Relaxed structures: Fm-3m SrS(100) on P42/mnm MgF2(100)

3 cells of SrS(100) on 4 of MgF2(100), with [001] along [001]; the film is strained by +1.5% and +0.5% in the plane and −0.1% along its normal. The learned potential PET-MAD placed the film on the substrate, for up to three pairs of terminations. DFT then relaxed up to 6 Å on each side of the interface, with the rest of the substrate held and the rest of the film rigid, and the same atoms of each slab alone.

The interface (64 F, 32 Mg, 18 S and 18 Sr atoms), relaxed in r2SCAN+rVV10:
132
Lattice="-6.0533 0 0 -3.0267 -9.1727 0 0 0 50.4" pbc="T T F"
F -6.054 -7.535 7.373
F -3.028 -7.535 7.373
F -6.054 -2.948 7.373
F -3.028 -2.948 7.373
Mg -7.567 -6.936 8.356
Mg -4.541 -6.936 8.356
Mg -4.541 -2.35 8.356
Mg -1.514 -2.35 8.356
F -6.054 -5.865 9.202
F -3.027 -5.865 9.202
F -6.054 -1.279 9.202
F -3.027 -1.279 9.202
F -7.567 -8.22 9.815
F -4.541 -8.22 9.815
F -4.541 -3.634 9.815
F -1.514 -3.634 9.815
Mg -6.054 -9.17 10.693
Mg -3.027 -9.17 10.693
Mg -6.054 -4.583 10.693
Mg -3.027 -4.583 10.693
F -7.567 -5.513 11.582
F -4.54 -5.513 11.582
F -4.54 -0.927 11.582
F -1.514 -0.927 11.582
F -6.053 -7.798 12.103
F -3.027 -7.798 12.103
F -6.053 -3.212 12.103
F -3.027 -3.212 12.103
Mg -7.567 -6.88 13.003
Mg -4.54 -6.88 13.003
Mg -4.54 -2.293 13.003
Mg -1.513 -2.293 13.003
F -6.053 -5.975 13.908
F -3.027 -5.975 13.908
F -6.053 -1.388 13.908
F -3.027 -1.388 13.908
F -7.567 -8.268 14.391
F -4.54 -8.268 14.391
F -4.54 -3.682 14.391
F -1.513 -3.682 14.391
Mg -6.053 -4.586 15.296
Mg -3.027 -4.586 15.296
Mg -3.027 0 15.296
Mg 0 0 15.296
F -7.567 -5.491 16.201
F -4.54 -5.491 16.201
F -4.54 -0.905 16.201
F -1.513 -0.905 16.201
F -6.053 -7.784 16.685
F -3.027 -7.784 16.685
F -6.053 -3.198 16.685
F -3.027 -3.198 16.685
Mg -7.567 -6.88 17.59
Mg -4.54 -6.88 17.59
Mg -4.54 -2.293 17.59
Mg -1.513 -2.293 17.59
F -6.053 -5.975 18.494
F -3.027 -5.975 18.494
F -6.053 -1.388 18.494
F -3.027 -1.388 18.494
F -7.567 -8.268 18.978
F -4.54 -8.268 18.978
F -4.54 -3.682 18.978
F -1.513 -3.682 18.978
Mg -6.053 -4.586 19.883
Mg -3.027 -4.586 19.883
Mg -3.027 0 19.883
Mg 0 0 19.883
F -1.513 -0.912 20.733
F -7.567 -5.503 20.839
F -4.54 -5.523 20.805
F -4.54 -0.912 20.757
F -6.062 -3.193 21.249
F -3.018 -3.194 21.249
F -6.069 -7.815 21.359
F -3.011 -7.815 21.359
Mg -1.513 -2.281 22.121
Mg -4.54 -2.262 22.163
Mg -7.567 -6.887 22.296
Mg -4.54 -6.899 22.255
F -6.099 -1.317 22.978
F -2.981 -1.316 22.974
F -6.038 -5.959 23.184
F -3.043 -5.958 23.184
F -4.541 -3.733 23.397
F -4.539 -8.227 23.728
F -1.514 -3.518 23.683
F -7.567 -8.193 23.839
Mg -6.063 -4.511 24.514
Mg -3.02 -4.508 24.515
Mg -6.014 -0.172 24.558
Mg -3.064 -0.17 24.551
F -4.537 -1.321 25.03
F -7.569 -5.379 25.401
F -1.515 -0.658 25.574
F -4.542 -4.36 25.677
S -1.523 -3.154 27.838
S -4.551 0 27.756
S -4.55 -6.319 27.947
Sr -7.576 -6.178 27.893
Sr -4.549 -3.138 27.874
Sr -1.523 -0.11 28.016
S -7.577 -6.207 30.888
Sr -4.55 -6.205 30.882
Sr -1.523 -3.168 30.87
S -4.55 -3.129 30.852
Sr -4.55 -0.073 30.872
S -1.523 -0.116 30.924
Sr -7.577 -6.208 33.881
S -4.55 -6.208 33.881
Sr -4.55 -3.151 33.881
S -1.523 -3.151 33.881
S -4.55 -0.093 33.881
Sr -1.523 -0.093 33.881
S -7.577 -6.208 36.89
Sr -4.55 -6.208 36.89
S -4.55 -3.151 36.89
Sr -1.523 -3.151 36.89
Sr -4.55 -0.093 36.89
S -1.523 -0.093 36.89
Sr -7.571 -6.205 39.903
S -4.547 -6.206 39.888
Sr -4.545 -3.147 39.903
S -1.52 -3.148 39.888
S -4.547 -0.091 39.888
Sr -1.518 -0.09 39.903
Sr -4.548 -6.208 42.832
Sr -1.521 -3.15 42.832
Sr -4.548 -0.092 42.832
S -7.574 -6.207 42.879
S -4.548 -3.149 42.879
S -1.521 -0.091 42.879

The strained slab of Fm-3m SrS(100) alone (18 S and 18 Sr atoms), relaxed in r2SCAN+rVV10:
36
Lattice="-6.0533 0 0 -3.0267 -9.1727 0 0 0 28" pbc="T T F"
S -4.552 -6.191 6.508
S -1.526 -3.134 6.508
S -4.552 -0.076 6.508
Sr -7.579 -6.192 6.554
Sr -4.553 -3.135 6.554
Sr -1.526 -0.077 6.554
S -7.581 -6.19 9.497
Sr -4.554 -6.191 9.481
S -4.555 -3.133 9.497
Sr -1.527 -3.134 9.481
Sr -4.554 -0.076 9.481
S -1.528 -0.075 9.497
Sr -7.582 -6.192 12.494
S -4.555 -6.192 12.494
Sr -4.555 -3.134 12.494
S -1.528 -3.134 12.494
S -4.555 -0.077 12.494
Sr -1.528 -0.077 12.494
S -7.582 -6.192 15.504
Sr -4.555 -6.192 15.504
S -4.555 -3.134 15.504
Sr -1.528 -3.134 15.504
Sr -4.555 -0.077 15.504
S -1.528 -0.077 15.504
Sr -7.576 -6.189 18.516
S -4.551 -6.19 18.501
Sr -4.55 -3.131 18.516
S -1.525 -3.132 18.501
S -4.551 -0.074 18.501
Sr -1.523 -0.073 18.516
Sr -4.553 -6.191 21.445
Sr -1.526 -3.134 21.445
Sr -4.553 -0.076 21.445
S -7.579 -6.19 21.492
S -4.552 -3.133 21.492
S -1.526 -0.075 21.492
